Relaxed structures: P-31m Ta2N(0001) on Fd-3m HfMo2(111)

1 cell of Ta2N(0001) on 1 of HfMo2(111), with [2-1-10] along [10-1]; the film is strained by +0.9% and +0.9% in the plane and −0.9% along its normal. The learned potential PET-MAD placed the film on the substrate, for up to three pairs of terminations. DFT then relaxed up to 6 Å on each side of the interface, with the rest of the substrate held and the rest of the film rigid, and the same atoms of each slab alone.

The interface (6 Hf, 12 Mo, 9 N and 18 Ta atoms), relaxed in r2SCAN+rVV10:
45
Lattice="5.3282 0 0 -2.6641 4.6144 0 0 0 40.32" pbc="T T F"
Hf 2.669 1.548 6.98
Mo 0.009 0.002 7.395
Hf 0.009 3.083 7.912
Mo 1.337 0.77 9.512
Mo 4.001 0.77 9.515
Mo 2.668 3.074 9.514
Hf 0.003 3.079 11.141
Mo 2.664 1.537 11.663
Hf 0 0 12.206
Mo 2.663 0 13.837
Mo -1.331 2.309 13.834
Mo 1.333 2.309 13.826
Hf 0 0.01 15.476
Mo 0.003 3.091 16.006
Hf 2.663 1.549 16.569
Mo 0.01 1.534 18.129
Mo -1.348 3.856 18.177
Mo 1.343 3.866 18.172
Ta 2.639 1.548 19.851
Ta 5.242 0.02 20.483
Ta -0.076 3.047 20.503
N 4.069 1.536 21.549
Ta 3.122 0.03 22.723
Ta 3.117 3.044 22.718
Ta 0.478 1.535 22.846
N 1.364 3.104 24.013
N -1.3 4.577 24.011
Ta 2.25 1.533 25.242
Ta -0.432 3.08 25.242
Ta 2.234 4.599 25.242
N 4.024 1.534 26.447
Ta 0.476 1.534 27.648
Ta 3.136 3.079 27.646
Ta 0.468 4.606 27.648
N 1.361 3.074 28.887
N -1.304 4.612 28.889
Ta 2.248 1.533 30.114
Ta -0.413 3.075 30.112
Ta 2.25 4.607 30.113
N 4.027 1.538 31.294
Ta 0.516 1.533 32.504
Ta 3.114 3.115 32.505
Ta 0.454 4.575 32.504
N 1.361 3.071 33.423
N -1.298 4.608 33.427

The slab of Fd-3m HfMo2(111) alone (6 Hf and 12 Mo atoms), relaxed in r2SCAN+rVV10:
18
Lattice="5.3282 0 0 -2.6641 4.6144 0 0 0 25.6" pbc="T T F"
Hf 2.669 1.548 7.245
Mo 0.009 0.002 7.66
Hf 0.009 3.083 8.177
Mo 1.337 0.77 9.777
Mo 4.001 0.77 9.781
Mo 2.668 3.074 9.779
Hf 0.003 3.079 11.406
Mo 2.664 1.537 11.929
Hf 0 0 12.472
Mo 2.663 0.004 14.118
Mo 1.339 2.303 14.122
Mo 3.994 2.305 14.118
Hf 5.326 0.002 15.748
Mo 0.008 3.073 16.285
Hf 2.661 1.538 16.864
Mo 0.025 1.474 18.384
Mo -1.413 3.83 18.358
Mo 1.374 3.919 18.378

The strained slab of P-31m Ta2N(0001) alone (9 N and 18 Ta atoms), relaxed in r2SCAN+rVV10:
27
Lattice="5.3282 0 0 -2.6641 4.6144 0 0 0 26.88" pbc="T T F"
Ta 2.181 1.529 6.941
Ta -0.36 3.119 6.908
Ta 2.319 4.525 6.94
N 4.054 1.536 8.044
Ta 3.176 0.013 9.274
Ta 0.492 1.542 9.275
Ta 3.177 3.069 9.275
N 1.389 3.079 10.502
N -1.269 4.614 10.502
Ta 4.943 0.007 11.739
Ta 2.286 1.541 11.738
Ta -0.382 3.081 11.751
N 4.055 1.538 12.946
Ta 0.507 1.537 14.147
Ta 3.167 3.083 14.145
Ta 0.499 4.61 14.147
N 1.391 0.002 15.387
N 1.392 3.077 15.385
Ta 2.279 1.537 16.613
Ta -0.382 3.079 16.61
Ta 2.281 4.611 16.612
N 4.058 1.542 17.792
Ta 0.547 1.536 19.003
Ta 3.145 3.119 19.003
Ta 0.486 4.579 19.003
N 1.392 3.075 19.922
N -1.267 4.612 19.925

The interface (6 Hf, 12 Mo, 9 N and 18 Ta atoms), relaxed in r2SCAN+rVV10:
45
Lattice="5.3282 0 0 -2.6641 4.6144 0 0 0 40.32" pbc="T T F"
Hf 2.669 1.548 6.917
Mo 0.009 0.002 7.332
Hf 0.009 3.083 7.849
Mo 1.337 0.77 9.448
Mo 4.001 0.77 9.452
Mo 2.668 3.074 9.451
Hf 0.003 3.079 11.078
Mo 2.664 1.537 11.6
Hf 0 0 12.143
Mo 1.338 2.296 13.774
Mo 3.996 2.299 13.777
Mo 0.005 4.611 13.769
Hf -2.656 4.612 15.416
Mo 0.02 3.066 15.933
Hf 2.668 1.52 16.492
Mo -1.286 3.96 18.046
Mo -0.133 1.367 18.096
Mo 1.294 3.67 18.143
N 3.205 2.636 19.247
Ta 2.34 1.101 20.18
Ta -0.298 2.656 20.509
Ta 2.39 4.18 20.518
N 0.715 1.12 21.65
Ta 1.628 2.622 22.831
Ta -1.031 4.192 22.813
Ta 4.273 1.116 22.87
N 3.393 2.665 24.079
N 0.734 4.171 24.077
Ta 2.52 1.11 25.314
Ta -0.148 2.654 25.313
Ta 2.517 4.186 25.314
N 0.741 1.111 26.517
Ta 4.288 1.114 27.716
Ta 1.632 2.652 27.718
Ta -1.033 4.182 27.718
N 3.404 2.65 28.956
N 0.741 4.19 28.951
Ta 2.526 1.109 30.191
Ta -0.148 2.66 30.186
Ta 2.514 4.182 30.189
N 0.739 1.116 31.356
Ta 4.239 1.089 32.534
Ta 1.628 2.703 32.538
Ta -0.994 4.161 32.54
N 0.74 4.189 33.494

The strained slab of P-31m Ta2N(0001) alone (9 N and 18 Ta atoms), relaxed in r2SCAN+rVV10:
27
Lattice="5.3282 0 0 -2.6641 4.6144 0 0 0 28" pbc="T T F"
N 3.444 2.636 6.993
Ta 2.591 1.131 7.963
Ta -0.163 2.648 7.959
Ta 2.559 4.118 7.957
N 0.773 1.095 9.168
Ta 4.319 1.099 10.31
Ta 1.665 2.632 10.314
Ta -1.009 4.165 10.312
N 3.437 2.632 11.551
N 0.772 4.172 11.561
Ta 2.551 1.091 12.798
Ta -0.117 2.635 12.797
Ta 2.548 4.168 12.798
N 0.772 1.093 14.001
Ta 4.319 1.096 15.2
Ta 1.663 2.634 15.202
Ta -1.002 4.164 15.202
N 3.434 2.632 16.44
N 0.772 4.172 16.435
Ta 2.556 1.091 17.675
Ta -0.117 2.642 17.67
Ta 2.545 4.164 17.673
N 0.77 1.098 18.84
Ta 4.27 1.071 20.018
Ta 1.659 2.685 20.022
Ta -0.964 4.143 20.024
N 0.77 4.17 20.978

The interface (6 Hf, 12 Mo, 9 N and 18 Ta atoms), relaxed in r2SCAN+rVV10:
45
Lattice="5.3282 0 0 -2.6641 4.6144 0 0 0 40.32" pbc="T T F"
Mo 1.289 0.737 7.064
Mo 4.044 0.738 7.064
Mo 2.661 3.127 7.073
Hf 0 3.077 8.539
Mo 2.664 1.537 9.12
Hf 5.326 0 9.657
Mo -1.331 2.306 11.258
Mo 1.331 2.306 11.258
Mo -0.002 4.61 11.256
Hf 0 0 12.875
Mo 0.003 3.072 13.41
Hf 2.665 1.541 13.982
Mo 0.005 1.518 15.599
Mo -1.337 3.855 15.564
Mo 1.353 3.864 15.588
Hf 2.673 1.58 17.283
Mo 0.07 0.071 17.962
Hf 0.006 3.132 17.984
N 1.93 0.33 19.052
Ta 3.744 0.424 20.148
Ta 1.148 1.892 20.257
Ta -1.603 3.496 20.361
N 1.902 3.528 21.484
Ta 0.119 0.464 22.662
Ta 2.782 1.986 22.695
Ta 0.128 3.54 22.657
N 1.893 0.448 23.905
N -0.756 2.002 23.911
Ta 3.672 0.46 25.143
Ta 1.009 1.993 25.144
Ta -1.652 3.53 25.145
N 1.898 3.532 26.347
Ta 0.124 0.459 27.548
Ta 2.787 1.988 27.549
Ta 0.116 3.535 27.547
N 1.895 0.456 28.786
N -0.767 1.997 28.782
Ta 3.673 0.466 30.016
Ta 1.006 1.989 30.019
Ta -1.647 3.529 30.021
N 1.895 3.537 31.186
Ta 0.12 0.509 32.368
Ta 2.826 1.967 32.37
Ta 0.067 3.51 32.364
N -0.768 1.995 33.324
